Relaxed structures: GaAs/Al0.25Ga0.75As0.875P0.125 on GaAs(001)

Each layer is strained to the substrate's lattice, and an alloy is one quasirandom cell.

A superlattice of the two layers (Al6As45Ga42P3), relaxed in r2SCAN:
96
Lattice="7.9917 0 0 0 7.9917 0 0 0 33.7718" pbc="T T T"
Ga 0.001 3.999 0.72
Ga 3.995 4.037 0.69
Ga 3.996 7.948 0.684
Ga 0 7.987 0.716
As 2.006 4.003 2.118
As 5.986 4.004 2.117
As 2.006 7.984 2.114
As 5.986 7.983 2.115
Ga 2.008 1.997 3.521
Ga 5.984 1.997 3.521
Ga 1.999 5.994 3.535
Ga 5.993 5.994 3.536
As 0 1.998 4.928
As 3.996 1.998 4.947
As 0 5.994 4.946
As 3.996 5.994 4.95
Ga 0 0.004 6.353
Ga 3.996 0.001 6.361
Ga 0 3.993 6.353
Ga 3.996 3.995 6.36
As 1.996 0.002 7.771
As 5.996 0.002 7.772
As 1.996 3.995 7.771
As 5.996 3.995 7.772
Ga 1.998 1.998 9.187
Ga 5.994 1.998 9.187
Ga 1.997 5.994 9.185
Ga 5.995 5.994 9.185
As 0 1.998 10.599
As 3.996 1.998 10.599
As 0 5.994 10.599
As 3.996 5.995 10.599
Ga 0.001 0.001 12.012
Ga 3.995 0.002 12.015
Ga 0 3.996 12.011
Ga 3.996 3.995 12.012
As 1.996 0.002 13.428
As 5.996 0.002 13.425
As 1.997 3.995 13.423
As 5.995 3.995 13.422
Ga 1.993 2.002 14.841
Ga 5.999 2.001 14.839
Ga 1.997 5.991 14.835
Ga 5.994 5.992 14.832
As 3.997 2 16.244
As 3.998 5.992 16.243
As 7.989 5.996 16.248
As 0 1.998 16.268
Ga 3.996 0.001 17.651
Ga 4 3.995 17.657
Ga 7.986 4.007 17.673
Al 7.989 7.982 17.671
As 2.008 4.006 19.072
As 5.983 4.01 19.094
As 2.006 7.981 19.069
As 5.985 7.977 19.074
Ga 2.003 1.998 20.462
Ga 5.989 1.988 20.474
Ga 2.048 5.994 20.506
Al 5.945 6.006 20.523
As 0.009 1.988 21.88
As 3.988 1.991 21.882
As 0.007 6.005 21.878
P 3.987 6.004 21.887
Ga 3.991 4.04 23.237
Al 0.005 3.999 23.262
Ga 3.949 7.95 23.275
Al 0.049 7.989 23.302
As 2.004 4.001 24.659
As 5.989 4.004 24.654
P 2.004 7.985 24.658
As 5.989 7.984 24.652
Ga 2.007 1.953 26.024
Ga 2 6.038 26.032
Ga 5.984 1.996 26.057
Ga 5.991 5.996 26.07
As 0.009 1.986 27.458
As 3.987 1.987 27.459
As 0.009 6.006 27.459
As 3.986 6.003 27.461
Ga 3.995 0.001 28.88
Ga 0.01 4.001 28.861
Ga 3.985 3.993 28.855
Al 7.99 7.986 28.886
As 2.005 4.003 30.286
As 5.987 4.007 30.267
As 2.002 7.981 30.292
As 5.989 7.978 30.292
Ga 2.001 1.998 31.68
Ga 5.991 2.003 31.67
Ga 2.048 5.991 31.723
Al 5.942 5.987 31.717
As 3.998 2 33.087
As 7.99 2 33.084
P 3.997 5.989 33.09
As 7.989 5.99 33.078
